Relaxed structures from a DFT study of the reaction Cl* + H* → HCl(g) (recombinative desorption) at neighbouring atoms of two dimers in one row (Si-Cl and Ge-H) on otherwise clean Si(001)-2×1

They can include metastable forms and reference structures, such as a clean host or a free molecule. Learned potentials proposed many of the starting structures, and made any amorphous part.

A slab (GeH32Si111), relaxed in r2SCAN+rVV10 with the first 64 atoms held:
144
Lattice="15.3748 0 0 0 15.3748 0 0 0 22.5" pbc="T T F"
H 1.922 0.789 6
H 5.766 0.789 6
H 9.609 0.789 6
H 13.453 0.789 6
H 1.922 3.055 6
H 5.766 3.055 6
H 9.609 3.055 6
H 13.453 3.055 6
H 1.922 4.633 6
H 5.766 4.633 6
H 9.609 4.633 6
H 13.453 4.633 6
H 1.922 6.899 6
H 5.766 6.899 6
H 9.609 6.899 6
H 13.453 6.899 6
H 1.922 8.476 6
H 5.766 8.476 6
H 9.609 8.476 6
H 13.453 8.476 6
H 1.922 10.742 6
H 5.766 10.742 6
H 9.609 10.742 6
H 13.453 10.742 6
H 1.922 12.32 6
H 5.766 12.32 6
H 9.609 12.32 6
H 13.453 12.32 6
H 1.922 14.586 6
H 5.766 14.586 6
H 9.609 14.586 6
H 13.453 14.586 6
Si 1.922 1.922 6.968
Si 5.766 1.922 6.968
Si 9.609 1.922 6.968
Si 13.453 1.922 6.968
Si 1.922 5.766 6.968
Si 5.766 5.766 6.968
Si 9.609 5.766 6.968
Si 13.453 5.766 6.968
Si 1.922 9.609 6.968
Si 5.766 9.609 6.968
Si 9.609 9.609 6.968
Si 13.453 9.609 6.968
Si 1.922 13.453 6.968
Si 5.766 13.453 6.968
Si 9.609 13.453 6.968
Si 13.453 13.453 6.968
Si 0 1.922 8.327
Si 3.844 1.922 8.327
Si 7.687 1.922 8.327
Si 11.531 1.922 8.327
Si 0 5.766 8.327
Si 3.844 5.766 8.327
Si 7.687 5.766 8.327
Si 11.531 5.766 8.327
Si 0 9.609 8.327
Si 3.844 9.609 8.327
Si 7.687 9.609 8.327
Si 11.531 9.609 8.327
Si 0 13.453 8.327
Si 3.844 13.453 8.327
Si 7.687 13.453 8.327
Si 11.531 13.453 8.327
Si 3.908 0.001 9.68
Si 11.594 -0.001 9.685
Si 15.359 0.001 9.684
Si 3.858 3.844 9.684
Si 7.622 3.844 9.681
Si 11.547 3.844 9.685
Si 15.309 3.844 9.682
Si 3.907 7.686 9.68
Si 7.674 7.689 9.688
Si 11.594 7.689 9.685
Si 15.359 7.687 9.684
Si 3.861 11.531 9.685
Si 7.622 11.531 9.681
Si 11.548 11.531 9.685
Si 15.312 11.531 9.68
Si 7.674 15.373 9.688
Si 1.954 0.001 10.939
Si 1.889 3.844 10.939
Si 9.576 3.843 10.938
Si 1.954 7.687 10.939
Si 1.89 11.531 10.938
Si 9.578 11.531 10.937
Si 9.642 7.696 10.952
Si 9.642 15.366 10.952
Si 5.792 0.001 11.139
Si 13.483 0.002 11.14
Si 5.735 3.843 11.14
Si 13.424 3.844 11.142
Si 5.792 7.687 11.139
Si 13.483 7.685 11.14
Si 5.737 11.531 11.142
Si 13.427 11.531 11.138
Si 1.923 1.923 12.267
Si 9.606 1.923 12.269
Si 1.923 5.765 12.266
Si 9.606 5.765 12.268
Si 1.923 9.61 12.265
Si 9.603 9.623 12.281
Si 9.603 13.439 12.28
Si 1.923 13.453 12.265
Si 5.764 1.922 12.548
Si 5.764 5.765 12.548
Si 5.766 9.606 12.546
Si 13.459 9.609 12.543
Si 5.766 13.456 12.547
Si 13.459 13.453 12.544
Si 13.454 1.922 12.551
Si 13.453 5.765 12.552
Si 3.737 1.816 13.803
Si 11.425 1.818 13.802
Si 0.107 2.029 13.803
Si 7.79 2.032 13.804
Si 0.108 5.657 13.803
Si 7.79 5.654 13.804
Si 3.737 5.872 13.802
Si 11.424 5.872 13.802
Si 3.739 9.503 13.8
Si 11.437 9.514 13.801
Si 0.109 9.715 13.801
Si 7.782 9.714 13.811
Si 0.109 13.345 13.801
Si 7.783 13.347 13.811
Si 11.437 13.55 13.801
Si 3.738 13.561 13.8
Si 0.993 -0.001 14.535
Si 8.672 -0.001 14.522
Si 2.855 3.844 14.54
Si 10.535 3.845 14.538
Si 0.995 7.686 14.534
Si 8.67 7.687 14.522
Si 2.854 11.532 14.534
Si 10.567 11.532 14.563
Si 10.894 7.694 15.248
Si 10.895 15.37 15.248
Si 3.217 0 15.26
Si 0.629 3.843 15.263
Si 8.311 3.843 15.265
Si 3.218 7.688 15.26
Si 0.629 11.53 15.26
Ge 8.269 11.53 15.411

A slab (GeH32Si111), relaxed in r2SCAN+rVV10 with the first 64 atoms held:
144
Lattice="15.3748 0 0 0 15.3748 0 0 0 22.5" pbc="T T F"
H 1.922 0.789 6
H 5.766 0.789 6
H 9.609 0.789 6
H 13.453 0.789 6
H 1.922 3.055 6
H 5.766 3.055 6
H 9.609 3.055 6
H 13.453 3.055 6
H 1.922 4.633 6
H 5.766 4.633 6
H 9.609 4.633 6
H 13.453 4.633 6
H 1.922 6.899 6
H 5.766 6.899 6
H 9.609 6.899 6
H 13.453 6.899 6
H 1.922 8.476 6
H 5.766 8.476 6
H 9.609 8.476 6
H 13.453 8.476 6
H 1.922 10.742 6
H 5.766 10.742 6
H 9.609 10.742 6
H 13.453 10.742 6
H 1.922 12.32 6
H 5.766 12.32 6
H 9.609 12.32 6
H 13.453 12.32 6
H 1.922 14.586 6
H 5.766 14.586 6
H 9.609 14.586 6
H 13.453 14.586 6
Si 1.922 1.922 6.968
Si 5.766 1.922 6.968
Si 9.609 1.922 6.968
Si 13.453 1.922 6.968
Si 1.922 5.766 6.968
Si 5.766 5.766 6.968
Si 9.609 5.766 6.968
Si 13.453 5.766 6.968
Si 1.922 9.609 6.968
Si 5.766 9.609 6.968
Si 9.609 9.609 6.968
Si 13.453 9.609 6.968
Si 1.922 13.453 6.968
Si 5.766 13.453 6.968
Si 9.609 13.453 6.968
Si 13.453 13.453 6.968
Si 0 1.922 8.327
Si 3.844 1.922 8.327
Si 7.687 1.922 8.327
Si 11.531 1.922 8.327
Si 0 5.766 8.327
Si 3.844 5.766 8.327
Si 7.687 5.766 8.327
Si 11.531 5.766 8.327
Si 0 9.609 8.327
Si 3.844 9.609 8.327
Si 7.687 9.609 8.327
Si 11.531 9.609 8.327
Si 0 13.453 8.327
Si 3.844 13.453 8.327
Si 7.687 13.453 8.327
Si 11.531 13.453 8.327
Si 3.858 0.001 9.684
Si 7.624 -0.001 9.683
Si 11.547 0 9.686
Si 15.31 0 9.681
Si 3.908 3.844 9.681
Si 7.671 3.844 9.685
Si 11.597 3.844 9.681
Si 15.359 3.844 9.685
Si 3.858 7.687 9.684
Si 7.624 7.688 9.683
Si 11.547 7.687 9.686
Si 15.31 7.687 9.681
Si 3.91 11.531 9.683
Si 7.672 11.531 9.686
Si 11.595 11.531 9.684
Si 15.359 11.531 9.685
Si 1.889 0.002 10.94
Si 1.954 3.846 10.94
Si 9.642 3.843 10.938
Si 1.889 7.689 10.94
Si 9.578 7.688 10.944
Si 1.955 11.533 10.939
Si 9.64 11.53 10.944
Si 9.579 15.372 10.943
Si 5.735 0.002 11.139
Si 13.425 0 11.14
Si 5.793 3.844 11.14
Si 13.482 3.843 11.141
Si 5.735 7.685 11.139
Si 13.425 7.686 11.14
Si 5.797 11.531 11.144
Si 13.482 11.531 11.143
Si 1.921 1.924 12.266
Si 9.61 1.922 12.264
Si 1.921 5.767 12.268
Si 9.61 5.763 12.267
Si 1.922 9.611 12.266
Si 9.613 9.609 12.273
Si 1.922 13.455 12.268
Si 9.612 13.451 12.275
Si 5.763 1.923 12.548
Si 13.453 1.922 12.55
Si 5.763 5.764 12.549
Si 13.453 5.765 12.549
Si 5.763 9.605 12.549
Si 13.454 9.607 12.549
Si 5.762 13.457 12.549
Si 13.453 13.455 12.549
Si 0.106 1.813 13.802
Si 7.793 1.823 13.796
Si 3.735 2.029 13.801
Si 11.424 2.028 13.8
Si 3.737 5.656 13.804
Si 11.426 5.659 13.803
Si 0.106 5.872 13.803
Si 7.792 5.867 13.801
Si 0.107 9.501 13.801
Si 7.791 9.47 13.792
Si 3.736 9.714 13.801
Si 11.432 9.721 13.81
Si 3.737 13.345 13.804
Si 11.432 13.34 13.811
Si 0.106 13.56 13.803
Si 7.79 13.593 13.794
Si 2.852 -0.001 14.536
Si 0.99 3.842 14.538
Si 8.681 3.845 14.532
Si 2.852 7.685 14.537
Si 10.541 7.69 14.533
Si 0.992 11.53 14.536
Si 10.539 15.372 14.53
Ge 8.658 11.532 14.618
Si 0.628 -0.001 15.262
Si 8.316 0.016 15.256
Si 3.214 3.842 15.264
Si 10.905 3.843 15.262
Si 0.628 7.686 15.262
Si 8.316 7.675 15.258
Si 3.217 11.529 15.263
Si 10.968 11.53 15.301
